Relaxed structures from a DFT study of the reaction SiH3* → SiH2* + H* (decomposition of an adsorbed fragment; the group's H moves to a surface Si atom that is three or more bonds from its site, and its Si atom bonds to a surface Si atom that is bonded to its site) at the two atoms of one dimer (Si-SiH3 and Si-H) on otherwise clean Si(001)-2×1, with one C atom in the nearest like top site that isn't bonded to the site

They can include metastable forms and reference structures, such as a clean host or a free molecule. Learned potentials proposed many of the starting structures, and made any amorphous part.

A slab (CH36Si112), relaxed in r2SCAN+rVV10 with the first 64 atoms held:
149
Lattice="15.3748 0 0 0 15.3748 0 0 0 25" pbc="T T F"
H 1.922 0.789 6
H 5.766 0.789 6
H 9.609 0.789 6
H 13.453 0.789 6
H 1.922 3.055 6
H 5.766 3.055 6
H 9.609 3.055 6
H 13.453 3.055 6
H 1.922 4.633 6
H 5.766 4.633 6
H 9.609 4.633 6
H 13.453 4.633 6
H 1.922 6.899 6
H 5.766 6.899 6
H 9.609 6.899 6
H 13.453 6.899 6
H 1.922 8.476 6
H 5.766 8.476 6
H 9.609 8.476 6
H 13.453 8.476 6
H 1.922 10.742 6
H 5.766 10.742 6
H 9.609 10.742 6
H 13.453 10.742 6
H 1.922 12.32 6
H 5.766 12.32 6
H 9.609 12.32 6
H 13.453 12.32 6
H 1.922 14.586 6
H 5.766 14.586 6
H 9.609 14.586 6
H 13.453 14.586 6
Si 1.922 1.922 6.968
Si 5.766 1.922 6.968
Si 9.609 1.922 6.968
Si 13.453 1.922 6.968
Si 1.922 5.766 6.968
Si 5.766 5.766 6.968
Si 9.609 5.766 6.968
Si 13.453 5.766 6.968
Si 1.922 9.609 6.968
Si 5.766 9.609 6.968
Si 9.609 9.609 6.968
Si 13.453 9.609 6.968
Si 1.922 13.453 6.968
Si 5.766 13.453 6.968
Si 9.609 13.453 6.968
Si 13.453 13.453 6.968
Si 0 1.922 8.327
Si 3.844 1.922 8.327
Si 7.687 1.922 8.327
Si 11.531 1.922 8.327
Si 0 5.766 8.327
Si 3.844 5.766 8.327
Si 7.687 5.766 8.327
Si 11.531 5.766 8.327
Si 0 9.609 8.327
Si 3.844 9.609 8.327
Si 7.687 9.609 8.327
Si 11.531 9.609 8.327
Si 0 13.453 8.327
Si 3.844 13.453 8.327
Si 7.687 13.453 8.327
Si 11.531 13.453 8.327
Si 3.916 0.005 9.699
Si 15.343 0.002 9.699
Si 3.858 3.845 9.687
Si 7.636 3.847 9.682
Si 11.542 3.849 9.684
Si 15.318 3.844 9.69
Si 3.893 7.674 9.678
Si 7.651 7.686 9.664
Si 11.611 7.678 9.659
Si 15.35 7.682 9.683
Si 3.862 11.538 9.681
Si 7.644 11.536 9.679
Si 11.569 11.545 9.673
Si 15.331 11.534 9.685
Si 7.659 15.369 9.693
Si 11.565 15.364 9.705
Si 1.95 0.004 10.944
Si 1.939 7.683 10.939
Si 9.64 7.692 10.862
Si 9.61 11.564 10.927
Si 1.898 3.846 10.961
Si 9.584 3.871 10.955
Si 1.908 11.527 10.96
Si 9.601 15.306 10.982
Si 5.744 3.849 11.131
Si 13.419 3.843 11.14
Si 5.779 7.646 11.127
Si 13.473 7.677 11.144
Si 13.443 11.542 11.133
Si 5.748 11.554 11.116
Si 5.809 0.018 11.186
Si 13.453 0.004 11.168
Si 9.703 9.605 12.125
Si 9.592 1.895 12.217
Si 9.57 5.838 12.243
Si 1.92 1.919 12.283
Si 1.886 5.776 12.274
Si 1.911 9.594 12.272
Si 1.917 13.459 12.274
Si 5.76 9.601 12.45
Si 9.572 13.402 12.365
Si 13.49 9.615 12.52
Si 13.419 1.941 12.575
Si 5.79 1.975 12.591
Si 5.814 5.732 12.583
Si 13.44 5.75 12.561
Si 5.764 13.448 12.58
Si 13.429 13.45 12.573
Si 7.862 9.534 13.487
Si 11.447 9.608 13.701
Si 3.741 1.817 13.824
Si 11.35 1.849 13.802
Si 0.088 2.022 13.811
Si 7.86 2.231 13.801
Si 0.1 5.702 13.804
Si 3.743 5.794 13.759
Si 11.372 5.841 13.772
Si 3.768 9.569 13.758
Si 0.122 9.671 13.79
Si 0.096 13.358 13.803
Si 11.396 13.482 13.848
Si 3.729 13.577 13.813
Si 7.869 5.597 13.867
Si 7.747 13.369 13.922
C 8.524 3.897 14.374
Si 10.324 3.863 14.435
Si 0.985 0.004 14.544
Si 2.798 3.814 14.543
Si 2.827 11.56 14.525
Si 8.629 0.106 14.615
Si 0.677 7.688 14.909
Si 10.787 11.48 14.914
Si 3.062 7.684 14.997
Si 8.372 7.774 14.994
Si 10.764 7.762 14.978
Si 8.41 11.273 15.001
Si 10.848 0 15.166
Si 0.587 3.855 15.233
Si 0.615 11.519 15.213
Si 3.211 0.005 15.277
H 3.624 7.686 16.377
H 11.341 7.767 16.354
H 6.161 9.566 16.417
Si 7.653 9.537 16.497
H 8.031 9.535 17.941

A slab (CH36Si112), relaxed in r2SCAN+rVV10 with the first 64 atoms held:
149
Lattice="15.3748 0 0 0 15.3748 0 0 0 25" pbc="T T F"
H 1.922 0.789 6
H 5.766 0.789 6
H 9.609 0.789 6
H 13.453 0.789 6
H 1.922 3.055 6
H 5.766 3.055 6
H 9.609 3.055 6
H 13.453 3.055 6
H 1.922 4.633 6
H 5.766 4.633 6
H 9.609 4.633 6
H 13.453 4.633 6
H 1.922 6.899 6
H 5.766 6.899 6
H 9.609 6.899 6
H 13.453 6.899 6
H 1.922 8.476 6
H 5.766 8.476 6
H 9.609 8.476 6
H 13.453 8.476 6
H 1.922 10.742 6
H 5.766 10.742 6
H 9.609 10.742 6
H 13.453 10.742 6
H 1.922 12.32 6
H 5.766 12.32 6
H 9.609 12.32 6
H 13.453 12.32 6
H 1.922 14.586 6
H 5.766 14.586 6
H 9.609 14.586 6
H 13.453 14.586 6
Si 1.922 1.922 6.968
Si 5.766 1.922 6.968
Si 9.609 1.922 6.968
Si 13.453 1.922 6.968
Si 1.922 5.766 6.968
Si 5.766 5.766 6.968
Si 9.609 5.766 6.968
Si 13.453 5.766 6.968
Si 1.922 9.609 6.968
Si 5.766 9.609 6.968
Si 9.609 9.609 6.968
Si 13.453 9.609 6.968
Si 1.922 13.453 6.968
Si 5.766 13.453 6.968
Si 9.609 13.453 6.968
Si 13.453 13.453 6.968
Si 0 1.922 8.327
Si 3.844 1.922 8.327
Si 7.687 1.922 8.327
Si 11.531 1.922 8.327
Si 0 5.766 8.327
Si 3.844 5.766 8.327
Si 7.687 5.766 8.327
Si 11.531 5.766 8.327
Si 0 9.609 8.327
Si 3.844 9.609 8.327
Si 7.687 9.609 8.327
Si 11.531 9.609 8.327
Si 0 13.453 8.327
Si 3.844 13.453 8.327
Si 7.687 13.453 8.327
Si 11.531 13.453 8.327
Si 3.914 0.004 9.697
Si 15.34 0.001 9.697
Si 3.859 3.847 9.682
Si 7.63 3.849 9.681
Si 15.318 3.844 9.678
Si 11.554 3.852 9.677
Si 3.9 7.674 9.673
Si 7.65 7.683 9.662
Si 11.606 7.675 9.666
Si 15.361 7.683 9.684
Si 3.867 11.537 9.681
Si 7.649 11.533 9.688
Si 11.566 11.544 9.676
Si 15.325 11.534 9.677
Si 7.667 15.372 9.7
Si 11.55 15.365 9.721
Si 1.946 0.001 10.941
Si 1.893 3.843 10.942
Si 9.591 3.881 10.935
Si 1.955 7.685 10.942
Si 9.632 7.686 10.875
Si 1.901 11.531 10.941
Si 9.617 11.566 10.944
Si 9.594 15.324 11.033
Si 13.429 3.841 11.128
Si 5.738 3.856 11.136
Si 5.781 7.651 11.124
Si 13.483 7.682 11.138
Si 5.748 11.546 11.128
Si 13.444 11.539 11.129
Si 5.808 0.012 11.179
Si 13.452 15.369 11.171
Si 9.718 9.603 12.136
Si 9.598 1.946 12.233
Si 9.577 5.821 12.242
Si 1.922 1.923 12.269
Si 1.923 5.763 12.268
Si 1.947 9.608 12.268
Si 1.914 13.453 12.267
Si 9.563 13.398 12.408
Si 13.459 5.751 12.54
Si 5.751 9.59 12.466
Si 13.491 9.613 12.519
Si 13.448 1.944 12.558
Si 5.783 1.97 12.573
Si 5.795 5.744 12.588
Si 5.767 13.449 12.58
Si 13.437 13.435 12.576
Si 7.865 9.519 13.478
Si 11.397 5.837 13.744
Si 11.456 9.631 13.709
Si 3.74 1.825 13.808
Si 11.395 1.882 13.791
Si 0.106 2.03 13.807
Si 7.852 2.208 13.773
Si 7.862 5.638 13.846
Si 0.108 5.652 13.809
Si 3.741 5.865 13.804
Si 3.77 9.499 13.798
Si 0.127 9.717 13.792
Si 0.104 13.334 13.808
Si 3.728 13.561 13.796
Si 7.733 13.363 13.943
Si 11.414 13.397 13.853
Si 10.391 3.869 14.43
Si 2.842 3.845 14.546
Si 0.996 7.685 14.527
Si 2.873 11.524 14.533
Si 0.979 15.369 14.536
Si 8.569 0.104 14.606
C 8.457 3.902 14.601
Si 8.393 7.766 14.98
Si 10.788 7.753 14.964
Si 8.43 11.249 15.002
Si 10.812 11.45 14.996
Si 10.792 15.362 15.026
Si 3.205 0.001 15.252
Si 0.619 3.84 15.273
Si 3.222 7.686 15.251
Si 0.649 11.52 15.261
H 8.192 3.871 15.666
H 11.352 7.726 16.346
H 6.152 9.525 16.378
Si 7.642 9.512 16.483
H 8.003 9.482 17.931

A slab (CH36Si112), relaxed in r2SCAN+rVV10 with the first 64 atoms held:
149
Lattice="15.3748 0 0 0 15.3748 0 0 0 25" pbc="T T F"
H 1.922 0.789 6
H 5.766 0.789 6
H 9.609 0.789 6
H 13.453 0.789 6
H 1.922 3.055 6
H 5.766 3.055 6
H 9.609 3.055 6
H 13.453 3.055 6
H 1.922 4.633 6
H 5.766 4.633 6
H 9.609 4.633 6
H 13.453 4.633 6
H 1.922 6.899 6
H 5.766 6.899 6
H 9.609 6.899 6
H 13.453 6.899 6
H 1.922 8.476 6
H 5.766 8.476 6
H 9.609 8.476 6
H 13.453 8.476 6
H 1.922 10.742 6
H 5.766 10.742 6
H 9.609 10.742 6
H 13.453 10.742 6
H 1.922 12.32 6
H 5.766 12.32 6
H 9.609 12.32 6
H 13.453 12.32 6
H 1.922 14.586 6
H 5.766 14.586 6
H 9.609 14.586 6
H 13.453 14.586 6
Si 1.922 1.922 6.968
Si 5.766 1.922 6.968
Si 9.609 1.922 6.968
Si 13.453 1.922 6.968
Si 1.922 5.766 6.968
Si 5.766 5.766 6.968
Si 9.609 5.766 6.968
Si 13.453 5.766 6.968
Si 1.922 9.609 6.968
Si 5.766 9.609 6.968
Si 9.609 9.609 6.968
Si 13.453 9.609 6.968
Si 1.922 13.453 6.968
Si 5.766 13.453 6.968
Si 9.609 13.453 6.968
Si 13.453 13.453 6.968
Si 0 1.922 8.327
Si 3.844 1.922 8.327
Si 7.687 1.922 8.327
Si 11.531 1.922 8.327
Si 0 5.766 8.327
Si 3.844 5.766 8.327
Si 7.687 5.766 8.327
Si 11.531 5.766 8.327
Si 0 9.609 8.327
Si 3.844 9.609 8.327
Si 7.687 9.609 8.327
Si 11.531 9.609 8.327
Si 0 13.453 8.327
Si 3.844 13.453 8.327
Si 7.687 13.453 8.327
Si 11.531 13.453 8.327
Si 3.913 0.003 9.698
Si 15.336 0.003 9.7
Si 3.86 3.847 9.684
Si 7.634 3.848 9.683
Si 15.316 3.844 9.68
Si 11.556 3.851 9.676
Si 3.901 7.675 9.674
Si 7.653 7.685 9.666
Si 11.603 7.675 9.668
Si 15.357 7.682 9.688
Si 3.866 11.537 9.681
Si 7.643 11.533 9.682
Si 11.568 11.543 9.671
Si 15.325 11.534 9.676
Si 7.662 15.372 9.696
Si 11.551 15.367 9.718
Si 1.944 0.003 10.94
Si 1.891 3.843 10.943
Si 9.596 3.87 10.936
Si 1.954 7.684 10.941
Si 9.632 7.674 10.884
Si 1.901 11.532 10.94
Si 9.613 11.563 10.925
Si 9.589 15.334 11.015
Si 13.43 3.843 11.134
Si 5.74 3.854 11.135
Si 5.782 7.649 11.125
Si 13.476 7.672 11.146
Si 5.747 11.545 11.127
Si 13.444 11.538 11.127
Si 5.808 0.014 11.18
Si 13.447 0.006 11.175
Si 9.708 9.604 12.128
Si 9.611 1.939 12.239
Si 9.591 5.805 12.249
Si 1.922 1.922 12.272
Si 1.922 5.765 12.272
Si 1.945 9.608 12.266
Si 1.914 13.455 12.266
Si 9.561 13.404 12.37
Si 5.749 9.591 12.466
Si 13.492 9.612 12.518
Si 5.792 1.971 12.578
Si 13.431 1.951 12.577
Si 5.799 5.743 12.587
Si 13.438 5.744 12.56
Si 5.766 13.446 12.579
Si 13.441 13.44 12.57
Si 7.863 9.527 13.483
Si 11.451 9.595 13.708
Si 3.744 1.825 13.806
Si 0.102 2.033 13.811
Si 11.367 1.951 13.808
Si 7.867 2.225 13.775
Si 7.867 5.614 13.84
Si 0.101 5.653 13.809
Si 11.369 5.775 13.769
Si 3.745 5.869 13.803
Si 3.767 9.498 13.798
Si 0.127 9.715 13.792
Si 0.106 13.339 13.809
Si 11.406 13.433 13.831
Si 3.727 13.566 13.798
Si 7.744 13.367 13.931
Si 0.989 0 14.538
Si 2.852 3.848 14.546
Si 0.999 7.681 14.53
Si 2.87 11.526 14.531
C 8.424 3.899 14.636
Si 8.551 0.112 14.669
Si 10.403 3.878 14.779
Si 10.777 11.456 14.933
Si 10.791 0.013 14.98
Si 10.796 7.719 14.955
Si 8.4 7.756 14.971
Si 8.396 11.257 15.013
Si 3.216 0.005 15.263
Si 0.632 3.844 15.267
Si 3.227 7.687 15.259
Si 0.647 11.521 15.26
H 8.054 3.87 15.669
H 11.353 7.738 16.34
H 6.16 9.508 16.408
Si 7.651 9.489 16.49
H 8.029 9.47 17.934

A slab (CH36Si112), relaxed in r2SCAN+rVV10 with the first 64 atoms held:
149
Lattice="15.3748 0 0 0 15.3748 0 0 0 25" pbc="T T F"
H 1.922 0.789 6
H 5.766 0.789 6
H 9.609 0.789 6
H 13.453 0.789 6
H 1.922 3.055 6
H 5.766 3.055 6
H 9.609 3.055 6
H 13.453 3.055 6
H 1.922 4.633 6
H 5.766 4.633 6
H 9.609 4.633 6
H 13.453 4.633 6
H 1.922 6.899 6
H 5.766 6.899 6
H 9.609 6.899 6
H 13.453 6.899 6
H 1.922 8.476 6
H 5.766 8.476 6
H 9.609 8.476 6
H 13.453 8.476 6
H 1.922 10.742 6
H 5.766 10.742 6
H 9.609 10.742 6
H 13.453 10.742 6
H 1.922 12.32 6
H 5.766 12.32 6
H 9.609 12.32 6
H 13.453 12.32 6
H 1.922 14.586 6
H 5.766 14.586 6
H 9.609 14.586 6
H 13.453 14.586 6
Si 1.922 1.922 6.968
Si 5.766 1.922 6.968
Si 9.609 1.922 6.968
Si 13.453 1.922 6.968
Si 1.922 5.766 6.968
Si 5.766 5.766 6.968
Si 9.609 5.766 6.968
Si 13.453 5.766 6.968
Si 1.922 9.609 6.968
Si 5.766 9.609 6.968
Si 9.609 9.609 6.968
Si 13.453 9.609 6.968
Si 1.922 13.453 6.968
Si 5.766 13.453 6.968
Si 9.609 13.453 6.968
Si 13.453 13.453 6.968
Si 0 1.922 8.327
Si 3.844 1.922 8.327
Si 7.687 1.922 8.327
Si 11.531 1.922 8.327
Si 0 5.766 8.327
Si 3.844 5.766 8.327
Si 7.687 5.766 8.327
Si 11.531 5.766 8.327
Si 0 9.609 8.327
Si 3.844 9.609 8.327
Si 7.687 9.609 8.327
Si 11.531 9.609 8.327
Si 0 13.453 8.327
Si 3.844 13.453 8.327
Si 7.687 13.453 8.327
Si 11.531 13.453 8.327
Si 11.596 3.826 9.643
Si 3.916 0.012 9.701
Si 7.657 0.002 9.689
Si 11.571 0.008 9.702
Si 15.34 0.006 9.699
Si 3.848 3.837 9.666
Si 7.629 3.843 9.663
Si 15.327 3.839 9.675
Si 3.906 7.689 9.68
Si 7.657 7.693 9.667
Si 11.606 7.699 9.667
Si 15.358 7.686 9.689
Si 3.871 11.529 9.7
Si 7.636 11.527 9.704
Si 11.518 11.522 9.713
Si 15.302 11.531 9.685
Si 9.627 3.789 10.843
Si 1.947 0.005 10.943
Si 1.897 3.843 10.944
Si 1.956 7.688 10.942
Si 9.634 7.739 10.884
Si 1.887 11.535 10.938
Si 9.56 11.496 11.029
Si 9.603 15.368 10.966
Si 5.723 3.836 11.094
Si 13.449 3.828 11.123
Si 5.792 7.695 11.136
Si 13.477 7.68 11.146
Si 5.812 0.039 11.187
Si 13.453 0.02 11.173
Si 5.756 11.529 11.175
Si 13.411 11.534 11.151
Si 9.758 5.755 12.018
Si 1.919 1.924 12.275
Si 9.593 1.935 12.259
Si 1.953 5.766 12.27
Si 1.91 9.613 12.265
Si 1.91 13.456 12.267
Si 9.585 13.457 12.309
Si 9.544 9.547 12.362
Si 5.789 5.735 12.484
Si 13.487 5.734 12.527
Si 5.807 2.004 12.603
Si 13.409 1.957 12.592
Si 5.77 9.589 12.591
Si 13.443 9.601 12.556
Si 5.763 13.473 12.571
Si 13.431 13.46 12.568
Si 7.971 5.592 13.409
Si 11.41 5.731 13.671
Si 3.745 1.834 13.806
Si 11.325 1.938 13.824
Si 0.095 2.044 13.812
Si 0.129 5.652 13.798
Si 3.783 5.868 13.802
Si 3.722 9.505 13.801
Si 11.414 9.526 13.819
Si 0.099 9.717 13.806
Si 0.095 13.353 13.805
Si 7.784 13.463 13.837
Si 3.723 13.569 13.805
Si 11.4 13.575 13.829
Si 7.859 2.352 13.874
Si 7.76 9.501 13.935
Si 0.979 0.012 14.539
Si 2.86 3.857 14.543
Si 0.995 7.686 14.533
Si 2.837 11.536 14.537
Si 8.662 0.208 14.608
C 8.447 4.08 14.588
Si 10.522 11.542 14.567
Si 10.408 3.916 14.801
Si 8.377 7.332 14.965
Si 10.76 7.564 14.969
Si 8.319 11.515 15.144
Si 10.877 0.068 15.209
Si 3.207 0.013 15.258
Si 0.639 3.853 15.274
Si 3.222 7.685 15.253
Si 0.612 11.536 15.266
Si 7.791 5.186 16.031
H 6.303 5.108 16.074
H 10.671 3.991 16.268
H 11.333 7.497 16.344
H 8.34 4.859 17.375

A slab (CH36Si112), relaxed in r2SCAN+rVV10 with the first 64 atoms held:
149
Lattice="15.3748 0 0 0 15.3748 0 0 0 25" pbc="T T F"
H 1.922 0.789 6
H 5.766 0.789 6
H 9.609 0.789 6
H 13.453 0.789 6
H 1.922 3.055 6
H 5.766 3.055 6
H 9.609 3.055 6
H 13.453 3.055 6
H 1.922 4.633 6
H 5.766 4.633 6
H 9.609 4.633 6
H 13.453 4.633 6
H 1.922 6.899 6
H 5.766 6.899 6
H 9.609 6.899 6
H 13.453 6.899 6
H 1.922 8.476 6
H 5.766 8.476 6
H 9.609 8.476 6
H 13.453 8.476 6
H 1.922 10.742 6
H 5.766 10.742 6
H 9.609 10.742 6
H 13.453 10.742 6
H 1.922 12.32 6
H 5.766 12.32 6
H 9.609 12.32 6
H 13.453 12.32 6
H 1.922 14.586 6
H 5.766 14.586 6
H 9.609 14.586 6
H 13.453 14.586 6
Si 1.922 1.922 6.968
Si 5.766 1.922 6.968
Si 9.609 1.922 6.968
Si 13.453 1.922 6.968
Si 1.922 5.766 6.968
Si 5.766 5.766 6.968
Si 9.609 5.766 6.968
Si 13.453 5.766 6.968
Si 1.922 9.609 6.968
Si 5.766 9.609 6.968
Si 9.609 9.609 6.968
Si 13.453 9.609 6.968
Si 1.922 13.453 6.968
Si 5.766 13.453 6.968
Si 9.609 13.453 6.968
Si 13.453 13.453 6.968
Si 0 1.922 8.327
Si 3.844 1.922 8.327
Si 7.687 1.922 8.327
Si 11.531 1.922 8.327
Si 0 5.766 8.327
Si 3.844 5.766 8.327
Si 7.687 5.766 8.327
Si 11.531 5.766 8.327
Si 0 9.609 8.327
Si 3.844 9.609 8.327
Si 7.687 9.609 8.327
Si 11.531 9.609 8.327
Si 0 13.453 8.327
Si 3.844 13.453 8.327
Si 7.687 13.453 8.327
Si 11.531 13.453 8.327
Si 11.596 3.827 9.644
Si 3.915 0.012 9.701
Si 7.657 0.003 9.688
Si 11.571 0.008 9.702
Si 15.34 0.006 9.7
Si 3.848 3.838 9.666
Si 7.629 3.843 9.663
Si 15.327 3.84 9.675
Si 3.906 7.689 9.68
Si 7.657 7.693 9.667
Si 11.606 7.7 9.668
Si 15.358 7.687 9.69
Si 3.871 11.528 9.7
Si 7.636 11.527 9.704
Si 11.518 11.522 9.714
Si 15.303 11.531 9.686
Si 9.626 3.789 10.843
Si 1.947 0.005 10.944
Si 1.897 3.844 10.944
Si 1.955 7.689 10.943
Si 9.634 7.739 10.884
Si 1.887 11.535 10.94
Si 9.559 11.495 11.028
Si 9.603 15.368 10.966
Si 5.723 3.836 11.094
Si 13.449 3.828 11.124
Si 5.792 7.694 11.135
Si 13.477 7.681 11.148
Si 5.812 0.04 11.185
Si 13.453 0.019 11.176
Si 5.755 11.529 11.174
Si 13.411 11.534 11.153
Si 9.758 5.755 12.019
Si 1.92 1.925 12.275
Si 9.594 1.935 12.259
Si 1.952 5.767 12.271
Si 1.911 9.613 12.267
Si 1.912 13.457 12.269
Si 9.584 13.456 12.307
Si 9.543 9.547 12.361
Si 5.789 5.735 12.483
Si 13.487 5.735 12.528
Si 5.807 2.005 12.602
Si 13.409 1.957 12.594
Si 5.771 9.588 12.589
Si 13.443 9.602 12.56
Si 5.764 13.474 12.568
Si 13.431 13.459 12.572
Si 7.971 5.592 13.409
Si 11.41 5.731 13.672
Si 3.745 1.835 13.805
Si 11.324 1.938 13.825
Si 0.096 2.044 13.813
Si 0.129 5.652 13.799
Si 3.783 5.868 13.802
Si 3.725 9.503 13.8
Si 11.409 9.527 13.821
Si 0.101 9.717 13.809
Si 0.097 13.353 13.807
Si 7.783 13.463 13.833
Si 3.728 13.57 13.806
Si 11.396 13.574 13.83
Si 7.859 2.352 13.873
Si 7.758 9.5 13.933
Si 0.982 0.012 14.539
Si 2.862 3.857 14.544
Si 0.997 7.686 14.535
Si 2.85 11.537 14.541
Si 8.661 0.209 14.607
C 8.446 4.08 14.588
Si 10.51 11.541 14.567
Si 10.407 3.916 14.802
Si 8.376 7.331 14.966
Si 10.76 7.563 14.97
Si 8.306 11.516 15.147
Si 10.876 0.068 15.21
Si 3.21 0.015 15.258
Si 0.64 3.853 15.275
Si 3.225 7.684 15.254
Si 0.625 11.536 15.262
Si 7.786 5.186 16.028
H 6.298 5.112 16.061
H 10.668 3.992 16.269
H 11.335 7.494 16.344
H 8.324 4.856 17.376

A slab (CH36Si112), relaxed in r2SCAN+rVV10 with the first 64 atoms held:
149
Lattice="15.3748 0 0 0 15.3748 0 0 0 25" pbc="T T F"
H 1.922 0.789 6
H 5.766 0.789 6
H 9.609 0.789 6
H 13.453 0.789 6
H 1.922 3.055 6
H 5.766 3.055 6
H 9.609 3.055 6
H 13.453 3.055 6
H 1.922 4.633 6
H 5.766 4.633 6
H 9.609 4.633 6
H 13.453 4.633 6
H 1.922 6.899 6
H 5.766 6.899 6
H 9.609 6.899 6
H 13.453 6.899 6
H 1.922 8.476 6
H 5.766 8.476 6
H 9.609 8.476 6
H 13.453 8.476 6
H 1.922 10.742 6
H 5.766 10.742 6
H 9.609 10.742 6
H 13.453 10.742 6
H 1.922 12.32 6
H 5.766 12.32 6
H 9.609 12.32 6
H 13.453 12.32 6
H 1.922 14.586 6
H 5.766 14.586 6
H 9.609 14.586 6
H 13.453 14.586 6
Si 1.922 1.922 6.968
Si 5.766 1.922 6.968
Si 9.609 1.922 6.968
Si 13.453 1.922 6.968
Si 1.922 5.766 6.968
Si 5.766 5.766 6.968
Si 9.609 5.766 6.968
Si 13.453 5.766 6.968
Si 1.922 9.609 6.968
Si 5.766 9.609 6.968
Si 9.609 9.609 6.968
Si 13.453 9.609 6.968
Si 1.922 13.453 6.968
Si 5.766 13.453 6.968
Si 9.609 13.453 6.968
Si 13.453 13.453 6.968
Si 0 1.922 8.327
Si 3.844 1.922 8.327
Si 7.687 1.922 8.327
Si 11.531 1.922 8.327
Si 0 5.766 8.327
Si 3.844 5.766 8.327
Si 7.687 5.766 8.327
Si 11.531 5.766 8.327
Si 0 9.609 8.327
Si 3.844 9.609 8.327
Si 7.687 9.609 8.327
Si 11.531 9.609 8.327
Si 0 13.453 8.327
Si 3.844 13.453 8.327
Si 7.687 13.453 8.327
Si 11.531 13.453 8.327
Si 3.915 0.005 9.7
Si 15.34 0.002 9.699
Si 3.858 3.847 9.687
Si 7.631 3.849 9.686
Si 11.538 3.849 9.686
Si 15.306 3.843 9.684
Si 3.908 7.675 9.679
Si 7.657 7.687 9.668
Si 11.615 7.678 9.661
Si 15.362 7.682 9.689
Si 3.862 11.537 9.68
Si 7.636 11.533 9.679
Si 11.566 11.544 9.673
Si 15.32 11.535 9.679
Si 7.658 15.37 9.69
Si 11.568 15.364 9.704
Si 1.946 0.004 10.942
Si 1.886 3.842 10.942
Si 1.959 7.683 10.943
Si 9.647 7.695 10.868
Si 1.897 11.532 10.941
Si 9.603 11.564 10.92
Si 9.58 3.87 10.959
Si 9.602 15.307 10.974
Si 13.415 3.84 11.143
Si 5.739 3.857 11.141
Si 5.791 7.649 11.138
Si 13.482 7.677 11.145
Si 5.743 11.546 11.126
Si 13.439 11.544 11.134
Si 5.811 0.018 11.184
Si 13.453 0.002 11.173
Si 9.707 9.61 12.127
Si 9.597 1.892 12.219
Si 9.574 5.837 12.247
Si 1.917 1.923 12.274
Si 1.922 5.762 12.272
Si 1.944 9.609 12.267
Si 9.576 13.407 12.349
Si 1.911 13.454 12.267
Si 5.755 9.598 12.473
Si 13.488 9.613 12.522
Si 13.419 1.94 12.582
Si 5.792 1.975 12.587
Si 5.805 5.74 12.602
Si 13.442 5.751 12.563
Si 5.767 13.448 12.576
Si 13.422 13.446 12.581
Si 7.87 9.54 13.494
Si 11.441 9.618 13.708
Si 3.738 1.83 13.809
Si 11.349 1.833 13.813
Si 0.094 2.031 13.811
Si 7.861 2.228 13.804
Si 0.103 5.653 13.812
Si 11.374 5.838 13.779
Si 3.744 5.866 13.806
Si 3.768 9.502 13.8
Si 0.125 9.716 13.793
Si 0.098 13.342 13.806
Si 11.378 13.475 13.846
Si 3.727 13.566 13.798
Si 7.872 5.598 13.87
Si 7.754 13.369 13.914
C 8.529 3.894 14.372
Si 10.329 3.854 14.442
Si 0.981 0 14.539
Si 0.997 7.684 14.533
Si 2.867 11.528 14.532
Si 8.652 0.105 14.613
Si 2.841 3.849 14.55
Si 8.376 7.777 14.999
Si 10.769 7.764 14.98
Si 8.418 11.276 15.007
Si 10.813 11.481 14.982
Si 10.867 15.363 15.201
Si 3.209 0.006 15.258
Si 0.618 3.842 15.276
Si 3.223 7.688 15.253
Si 0.643 11.525 15.258
H 11.349 7.773 16.355
H 6.158 9.563 16.404
H 11.353 11.404 16.372
Si 7.648 9.541 16.499
H 8.014 9.54 17.945
